Relaxed structures: amorphous Ge10Se85Te5

A learned potential made each cell by melting and quenching, and DFT then relaxed it at 0 K.

A cell of the glass, with its volume free (Ge10Se85Te5), relaxed in r2SCAN+rVV10:
100
Lattice="14.7167 0 0 0 14.7167 0 0 0 14.7167" pbc="T T T"
Se 10.437 5.119 0.177
Se 3.182 8.775 0.165
Se 5.361 7.821 0.539
Se 1.054 13.658 0.641
Se 8.926 8.766 0.783
Se 8.729 3.799 1.054
Se 1.785 3.61 1.279
Se 11.652 11.235 1.306
Se 11.726 14.514 1.299
Se 7.972 0.631 1.39
Se 4.538 11.64 1.506
Se 6.922 5.196 1.562
Se 11.13 8.949 1.612
Ge 14.186 3.882 1.806
Se 1.984 7.811 1.906
Se 13.564 6.212 1.955
Se 11.36 5.577 2.405
Se 5.327 13.414 2.814
Se 7.66 13.502 2.819
Se 1.779 13.515 2.875
Se 1.894 9.941 3.079
Se 5.728 9.247 3.486
Se 10.862 14.455 3.477
Se 6.201 2.135 3.642
Se 13.236 2.851 3.715
Se 7.335 5.896 3.765
Se 9.656 10.576 4.208
Se 0.071 14.333 4.257
Se 4.001 2.376 4.375
Se 0.785 6.066 4.534
Se 13.397 11.355 4.614
Ge 11.222 12.333 4.575
Se 0.418 1.905 4.706
Ge 7.079 3.856 5.044
Se 4.192 7.256 5.102
Se 13.906 7.578 5.441
Se 1.441 9.781 5.359
Se 9.418 3.73 5.52
Ge 6.546 9.877 5.483
Se 3.605 0.327 5.557
Se 12.019 6.209 5.62
Se 8.074 11.703 5.611
Se 2.474 5.804 6.146
Se 7.725 7.94 6.315
Ge 3.428 9.004 6.487
Se 10.669 13.144 6.772
Se 9.768 1.906 6.94
Se 5.541 3.856 6.874
Ge 13.911 12.006 6.884
Se 12.881 4.456 6.989
Se 5.342 0.031 7.055
Se 4.989 10.712 7.066
Se 12.785 14.109 7.106
Se 1.506 12.256 7.359
Se 12.88 10.203 8.068
Te 8.947 8.92 8.28
Se 14.185 5.608 8.523
Se 2.71 8.095 8.602
Se 6.971 3.773 8.731
Se 4.566 0.819 9.129
Se 10.163 2.788 9.137
Se 9.365 6.641 9.22
Se 1.287 13.679 9.355
Se 12.441 2.293 9.493
Te 6.752 6.161 9.654
Se 8.674 0.083 9.809
Se 12.674 6.839 9.792
Se 3.705 9.84 9.845
Se 7.535 12.718 10.015
Se 3.513 13.629 10.024
Se 12.671 0.059 10.228
Se 7.066 9.356 10.287
Se 13.246 10.762 10.307
Te 3.977 4.938 10.387
Se 0.167 9.268 11.165
Se 12.063 5.414 11.564
Se 2.127 10.368 11.624
Se 8.905 9.836 11.661
Ge 8.007 1.215 11.826
Se 1.453 2.675 11.858
Se 4.891 3.133 12.003
Se 7.217 3.464 12.136
Se 3.486 6.675 12.153
Se 0.908 0.434 12.341
Ge 7.261 12.697 12.391
Se 13.274 0.361 12.473
Se 5.524 11.11 12.794
Se 6.269 0.052 12.892
Te 5.994 6.996 12.874
Se 10.058 1.494 13.068
Se 0.573 6.131 13.193
Te 9.293 7.737 13.197
Se 13.002 6.53 13.387
Se 9.237 12.373 13.72
Ge 0.713 3.798 13.837
Se 4.044 12.447 14.05
Se 12.954 11.463 14.077
Se 13.319 2.977 14.488
Se 0.486 11.454 14.674
Ge 9.666 14.512 14.697

A cell of the glass, with its volume free (Ge10Se85Te5), relaxed in r2SCAN+rVV10:
100
Lattice="14.6406 0 0 0 14.6406 0 0 0 14.6406" pbc="T T T"
Se 4.711 9.111 0.059
Se 10.256 1.477 0.666
Se 1.513 3.12 0.731
Se 3.176 12.423 0.94
Ge 0.949 13.265 0.941
Se 10.222 8.457 1.027
Se 9.757 10.712 1.126
Se 13.818 11.651 1.261
Se 13.598 1.279 1.589
Se 7.953 13.353 1.719
Se 4.944 7.395 1.878
Se 11.559 14.626 1.898
Se 7.526 11.089 1.985
Se 9.308 4.907 2.088
Se 12.966 4.456 2.446
Se 12.854 6.838 2.412
Se 4.048 14.097 2.378
Ge 9.268 2.57 2.552
Ge 0.722 4.353 2.63
Se 1.624 6.566 2.683
Se 0.529 0.063 2.818
Se 7.045 7.76 2.767
Se 7.02 1.894 3.025
Se 2.81 9.78 3.541
Se 3.679 3.25 3.776
Se 14.466 7.327 4.021
Se 5.085 12.918 4.088
Se 4.386 5.472 4.276
Se 1.388 11.537 4.267
Se 10.619 1.837 4.396
Se 1.481 3.2 4.593
Se 10.133 6.9 4.638
Se 11.392 8.966 4.649
Se 6.607 8.92 4.766
Se 6.551 4.976 5.204
Ge 7.639 1.29 5.255
Se 8.898 13.886 5.412
Ge 3.228 12.377 5.54
Se 2.962 8.763 5.631
Se 9.914 10.406 5.666
Se 9.21 2.917 5.987
Se 12.422 4.236 6.087
Ge 6.916 7.079 6.265
Se 5.657 1.285 6.517
Se 7.338 12.496 6.542
Se 13.794 13.343 6.499
Se 2.66 14.484 6.575
Se 9.259 6.919 6.799
Se 4.076 10.509 6.846
Se 13.498 2.492 7.233
Se 12.96 6.254 7.166
Se 13.439 11.223 7.341
Se 2.348 5.374 7.41
Ge 6.478 14.205 7.943
Se 10.194 9.897 7.952
Se 0.858 14.041 7.991
Se 5.613 7.173 8.221
Se 11.793 1.45 8.486
Se 2.854 3.339 8.497
Se 11.489 11.725 8.648
Se 1.204 6.59 9.027
Se 5.121 3.323 9.076
Se 9.751 5.077 9.228
Se 6.219 9.3 9.215
Se 4.723 13.246 9.186
Ge 12.011 5.945 9.316
Se 1.972 10.131 9.349
Se 8.006 0.585 9.442
Se 2.723 8.043 10.106
Se 12.339 8.186 10.15
Se 13.412 4.421 10.46
Ge 11.822 2.681 10.553
Te 8.605 13.052 10.595
Se 6.163 12.031 10.725
Se 9.714 3.612 11.086
Se 5.346 4.565 11.06
Se 0.566 10.725 11.134
Te 12.131 13.793 11.154
Te 5.697 8.58 11.675
Se 9.667 9.173 11.685
Se 2.29 13.852 12.231
Se 13.204 7.749 12.302
Se 12.577 1.39 12.364
Se 1.547 5.364 12.384
Se 2.241 11.546 12.578
Te 7.619 10.209 12.843
Te 4.179 3.237 12.909
Se 11.248 12.477 13.122
Se 11.697 6.158 13.179
Ge 9.807 7.607 13.439
Se 5.773 14.346 13.433
Se 7.906 6.105 13.457
Se 0.544 14.602 13.64
Se 3.151 6.301 13.718
Se 13.002 11.033 13.81
Se 0.062 4.246 13.922
Se 7.916 13.701 13.967
Se 5.861 1.958 14.275
Se 2.493 8.591 14.302
Se 9.346 4.474 14.358

A cell of the glass, with its volume free (Ge10Se85Te5), relaxed in r2SCAN+rVV10:
100
Lattice="14.5768 0 0 0 14.5768 0 0 0 14.5768" pbc="T T T"
Ge 4.482 11.698 0.194
Se 8.68 6.634 0.682
Te 13.086 1.046 0.867
Se 11.762 9.855 1.045
Se 13.043 13.165 1.032
Se 8.192 10.952 1.075
Se 10.473 11.88 1.185
Se 3.844 1.624 1.296
Se 7.245 3.72 1.683
Se 2.525 5.098 1.722
Se 7.254 14.331 1.689
Ge 6.06 1.739 2.235
Se 13.68 6.483 2.206
Se 1.398 7.042 2.275
Se 7.482 7.905 2.251
Te 9.518 0.478 2.514
Se 4.746 12.239 2.509
Se 1.341 13.685 2.648
Se 13.061 10.226 2.969
Se 2.515 11.71 3.065
Se 10.434 3.882 3.29
Ge 3.26 1.923 3.57
Se 10.57 6.223 3.648
Se 12.647 3.143 3.712
Se 2.212 4.071 3.869
Se 6.966 6.407 3.958
Se 7.546 11.672 4.497
Se 1.72 0.398 4.564
Se 5.448 1.787 4.551
Se 11.877 9.21 4.72
Se 12.412 13.957 4.674
Se 9.117 0.744 5.019
Se 8.939 6.675 5.268
Se 4.466 9.173 5.27
Se 13.973 12.339 5.369
Se 13.161 7.363 5.496
Se 9.598 11.286 5.56
Se 4.506 4.44 5.814
Se 13.136 2.384 5.857
Ge 10.394 13.528 5.894
Ge 5.983 10.822 6.123
Se 0.481 8.363 6.364
Se 4.263 12.435 6.488
Se 14.453 4.282 6.648
Se 8.168 3.676 6.836
Se 3.166 5.92 7.074
Ge 4.51 7.866 7.258
Se 5.29 14.265 7.516
Se 6.131 4.508 7.683
Ge 13.995 12.784 7.698
Se 6.806 7.566 7.779
Se 7.119 9.963 8.035
Se 14.556 0.449 8.073
Se 10.79 14.104 8.173
Se 8.648 1.895 8.28
Se 1.121 11.26 8.394
Se 14.418 9.294 8.513
Se 11.895 12.053 8.585
Se 10.563 4.937 8.724
Se 14.271 4.113 8.948
Se 3.454 9.075 9.043
Se 2.967 2.346 9.102
Se 12.557 5.628 9.679
Se 5.417 13.478 9.737
Se 7.716 13.028 9.824
Se 9.855 3.056 10.05
Te 1.897 0.24 10.06
Se 4.769 5.422 10.689
Se 5.155 8.876 10.693
Se 6.964 4.344 10.752
Se 11.106 9.23 10.754
Te 1.395 6.354 10.987
Ge 3.569 3.467 11.148
Se 8.448 0.069 11.398
Se 14.275 12.738 11.53
Se 12.621 14.402 11.481
Se 8.049 6.274 11.604
Te 13.379 9.109 11.847
Se 13.964 1.697 11.935
Se 7.857 9.989 11.916
Se 2.683 11.382 11.963
Se 1.557 4.148 12.261
Se 4.93 1.977 12.365
Se 3.186 0.407 12.516
Ge 3.665 9.247 12.489
Se 9.717 8.798 12.659
Se 10.828 4.342 12.879
Se 9.634 13.339 13.018
Se 1.93 7.728 13.088
Se 13.439 11.272 13.227
Se 5.794 13.011 13.268
Ge 7.85 11.811 13.495
Se 13.055 4.51 13.586
Se 6.897 6.502 13.624
Se 0.605 1.195 13.891
Se 9.919 2.353 13.888
Se 7.702 3.003 14.046
Se 2.178 11.903 14.202
Se 13.132 6.695 14.513
Se 4.931 9.383 14.492

A cell of the glass, with its volume free (Ge10Se85Te5), relaxed in r2SCAN+rVV10:
100
Lattice="14.605 0 0 0 14.605 0 0 0 14.605" pbc="T T T"
Se 1.686 14.399 0.125
Se 4.168 9.621 0.158
Se 13.069 1.335 0.316
Se 8.776 6.544 0.294
Se 10.283 12.03 0.431
Te 6.24 2.786 0.748
Se 4.094 4.269 0.778
Ge 13.501 8.507 1.043
Se 1.262 12.148 1.01
Se 1.198 8.806 1.656
Se 13.751 12.238 1.893
Se 9.941 5.725 2.089
Se 7.255 13.699 2.136
Ge 9.565 13.182 2.361
Se 5.674 7.078 2.631
Se 4.215 5.212 2.897
Se 13.18 3.829 3.003
Se 12.306 8.21 3.114
Se 10.866 0.379 3.159
Se 8.425 4.312 3.331
Se 3.012 13.722 3.253
Se 2.205 2.441 3.356
Se 1.112 7.308 3.502
Se 4.408 10.349 3.61
Se 7.01 0.886 3.67
Se 10.178 11.495 3.942
Se 6.645 10.849 4.145
Ge 7.277 6.224 4.164
Se 13.983 12.713 4.27
Ge 0.249 3.103 4.549
Se 8.831 8.005 4.532
Ge 11.69 13.225 4.55
Se 14.083 8.547 4.633
Se 2.967 11.854 4.7
Se 3.36 0.96 4.761
Se 12.128 4.768 4.904
Se 7.4 9.344 5.825
Se 7.513 14.599 5.794
Se 0.775 5.072 5.858
Se 14.026 1.549 6.125
Te 6.439 3.161 6.059
Se 6.035 5.645 6.114
Te 11.647 2.642 6.249
Se 5.636 13.283 6.404
Se 2.188 9.386 6.514
Se 2.789 4.143 6.613
Se 11.256 13.756 6.883
Se 9.404 5.349 6.981
Se 3.602 7.57 7.052
Se 9.509 12.229 7.228
Se 1.499 13.503 7.458
Se 8.627 3.241 7.58
Se 11.739 9.083 8.107
Se 2.655 0.72 8.419
Se 1.112 9.855 8.525
Ge 4.751 14.176 8.452
Se 8.614 6.846 8.646
Se 5.093 8.501 8.598
Se 12.23 5.529 8.849
Ge 10.338 10.787 8.941
Se 2.253 4.434 8.952
Ge 2.034 11.944 9.2
Te 13.347 12.927 9.261
Se 8.337 0.007 9.485
Se 6.201 1.104 9.501
Ge 10.824 7.339 9.459
Se 8.154 10.054 9.61
Se 4.353 12.119 9.641
Se 14.181 2.411 9.716
Se 5.897 4.633 9.714
Se 12.137 1.299 9.875
Se 3.952 3.26 10.016
Se 10.46 3.029 10.286
Se 13.928 5.688 10.587
Se 11.299 12.18 10.623
Se 4.245 7.84 10.669
Se 14.297 7.965 10.949
Se 0.594 12.393 11.043
Se 9.073 1.429 11.287
Se 5.804 6.185 11.41
Se 7.931 11.709 11.364
Se 0.934 1.802 11.585
Se 10.475 7.961 11.732
Se 2.022 5.183 12.25
Ge 12.671 8.092 12.655
Se 2.951 13.922 12.851
Se 4.91 10.837 12.95
Se 9.243 4.954 13.102
Se 5.905 1.595 13.161
Se 7.285 10.565 13.246
Se 0.853 3.337 13.318
Se 12.765 14.216 13.335
Se 10.463 13.815 13.519
Se 5.208 13.955 13.538
Se 12.123 3.141 13.853
Se 12.954 10.081 13.934
Se 1.772 6.787 13.966
Te 9.552 2.785 14.276
Se 13.018 6.514 14.415
Se 4.092 7.282 14.408

A cell of the glass, with its volume free (Ge10Se85Te5), relaxed in r2SCAN+rVV10:
100
Lattice="14.5779 0 0 0 14.5779 0 0 0 14.5779" pbc="T T T"
Te 13.954 5.887 0.284
Se 12.733 8.297 0.453
Se 8.638 14.415 0.618
Se 6.034 6.398 0.665
Se 4.65 1.974 0.842
Se 11.531 4.808 0.761
Ge 3.741 7.09 0.899
Se 1.722 12.377 0.89
Se 14.215 2.882 1.428
Se 12.713 13.017 1.427
Se 11.136 11.245 1.507
Se 10.047 6.312 1.722
Se 1.083 10.267 1.65
Se 9.414 1.723 1.824
Se 7.958 9.912 1.928
Te 5.411 14.392 1.947
Se 4.118 9.153 2.043
Se 7.639 3.166 2.336
Se 2.639 5.512 2.336
Ge 6.273 8.206 2.264
Se 0.656 6.721 2.396
Se 1.28 1.795 2.593
Se 12.18 14.446 3.146
Se 12.694 3.623 3.245
Se 11.878 10.054 3.412
Se 3.517 13.933 3.576
Se 10.442 6.375 4.052
Se 6.702 7.123 4.38
Ge 7.13 2.543 4.601
Se 4.796 2.851 4.899
Se 13.329 13.223 4.944
Te 1.465 3.487 5.038
Se 8.691 9.565 5.034
Se 7.75 0.274 5.051
Se 13.667 2.598 5.081
Se 10.179 4.3 5.135
Te 10.59 11.317 5.16
Se 6.888 11.057 5.286
Ge 4.215 0.622 5.456
Se 4.895 7.909 5.7
Se 1.029 10.53 5.676
Se 8.066 4.137 6.126
Se 3.168 11.234 6.322
Se 3.885 5.925 6.4
Se 0.783 8.342 6.508
Se 6.083 14.326 6.67
Se 2.291 0.515 6.849
Se 13.016 14.422 6.87
Se 10.519 7.664 7.101
Se 1.06 4.954 7.308
Se 6.364 10.688 7.529
Se 12.516 10.571 7.973
Se 10.976 13.712 7.954
Se 12.326 6.633 8.106
Te 3.106 13.022 8.14
Se 9.783 1.149 8.2
Se 14.017 3.65 8.345
Se 7.193 7.782 8.255
Ge 13.767 8.565 8.293
Ge 4.639 5.421 8.657
Se 9.258 8.521 8.94
Se 4.1 3.125 8.967
Se 7.954 11.781 8.956
Se 6.922 5.548 9.207
Se 11.149 2.555 9.475
Se 3.23 6.873 9.904
Se 0.418 2.412 10.075
Ge 12.677 11.433 10.179
Se 6.367 0.435 10.261
Se 14.532 12.91 10.306
Se 0.11 8.554 10.495
Se 6.398 12.603 10.475
Se 5.434 9.631 10.618
Se 10.61 6.246 10.944
Se 3.199 10.278 10.884
Se 10.725 12.6 10.905
Ge 3.403 3.304 11.236
Se 1.178 4.097 11.544
Se 12.785 9.481 11.563
Se 12.381 4.829 11.698
Ge 10.935 2.916 11.872
Se 3.253 12.384 11.934
Se 3.292 1.05 12.022
Ge 4.234 6.628 12.036
Se 6.231 0.808 12.548
Se 5.916 8.265 12.459
Se 8.77 3.626 12.635
Se 5.019 4.448 12.551
Se 14.303 13.257 12.636
Se 9.133 5.989 12.723
Se 8.603 0.344 12.912
Se 9.004 9.871 12.953
Se 10.75 11.459 13.005
Se 14.003 0.928 13.102
Se 11.73 1.391 13.55
Se 2.44 7.289 13.495
Se 14.378 9.716 14.245
Se 3.722 12.177 14.21
Se 2.634 1.537 14.277
Se 7.382 10.794 14.368

A cell of the glass, with its volume free (Ge10Se85Te5), relaxed in r2SCAN+rVV10:
100
Lattice="14.695 0 0 0 14.695 0 0 0 14.695" pbc="T T T"
Se 3.777 12.586 0.074
Se 6.748 0.526 0.312
Se 6.295 4.481 0.33
Se 10.069 1.383 0.422
Se 10.473 10.664 0.376
Se 9.999 6.205 0.475
Se 8.333 9.778 0.575
Se 8.756 14.162 0.869
Ge 3.59 0.073 1.033
Se 6.838 6.578 1.298
Se 14.69 11.147 1.302
Se 5.012 7.874 1.776
Se 7.157 11.392 1.857
Se 1.631 0.903 2.088
Se 13.35 2.453 2.215
Se 5.474 0.739 2.311
Se 13.832 13.001 2.425
Ge 11.043 1.92 2.522
Se 14.087 9.438 2.829
Se 13.522 6.025 2.885
Se 1.159 6.363 2.97
Se 7.843 2.95 3.098
Se 9.966 3.917 3.332
Se 0.924 13.957 3.604
Se 8.639 11.574 3.665
Se 13.261 3.994 4.025
Se 1.169 8.476 4.042
Se 10.79 0.173 4.103
Se 4.357 7.19 4.093
Se 10.967 8.875 4.051
Se 5.663 5.371 4.534
Se 8.816 9.421 4.622
Se 5.08 12.631 4.644
Se 2.308 3.016 4.985
Se 7.058 13.697 5.22
Se 12.256 10.587 5.341
Se 7.663 2.57 5.498
Se 7.644 6.144 5.601
Te 12.55 1.191 5.711
Se 5.966 1.093 5.831
Se 2.707 0.954 6.078
Se 2.315 10.863 6.124
Se 11.075 5.153 6.427
Ge 4.529 11.531 6.702
Se 10.722 11.505 6.759
Se 2.626 6.614 6.892
Se 5.818 9.507 6.88
Ge 2.226 4.257 7.035
Se 14.243 13.154 7.067
Te 11.017 2.733 7.343
Te 0.868 0.553 7.801
Se 14.688 4.132 7.823
Te 14.329 6.699 7.849
Se 7.113 5.643 7.873
Se 9.303 8.328 8.198
Se 1.694 10.151 8.297
Se 8.601 0.344 8.398
Se 11.852 6.229 8.358
Se 4.613 13.16 8.413
Se 3.711 3.23 8.554
Se 4.211 7.083 8.703
Se 10.688 10.143 8.708
Ge 7.216 9.328 8.811
Se 14.677 11.804 8.908
Se 8.543 4.169 9.07
Se 7.364 2.11 9.32
Se 12.106 0.077 9.906
Se 7.809 11.332 9.871
Ge 3.772 5.105 10.047
Se 9.878 14.071 10.134
Ge 5.626 12.114 10.3
Se 6.39 7.72 10.471
Te 13.394 8.851 10.78
Se 1.768 5.795 11.099
Se 0.889 9.888 11.129
Se 2.356 13.448 11.116
Se 13.169 3.718 11.277
Se 5.367 3.869 11.38
Se 4.194 10.522 11.422
Se 9.987 6.425 11.546
Ge 11.979 1.685 11.669
Se 6.135 13.959 11.701
Se 9.781 2.597 11.823
Se 12.673 11.014 12.232
Ge 11.162 4.485 12.32
Se 5.875 9.158 12.281
Se 13.653 6.897 12.459
Se 0.598 13.411 12.636
Se 6.883 4.955 12.775
Se 10.498 11.476 12.81
Ge 4.02 13.901 12.784
Se 0.342 1.045 13.061
Se 1.795 4.624 13.107
Se 10.276 7.795 13.472
Se 3.724 1.372 13.712
Se 12.793 0.84 13.765
Se 2.097 8.106 14.013
Se 14.504 7.906 14.387
Se 3.11 6.019 14.503
Se 11.756 4.736 14.622
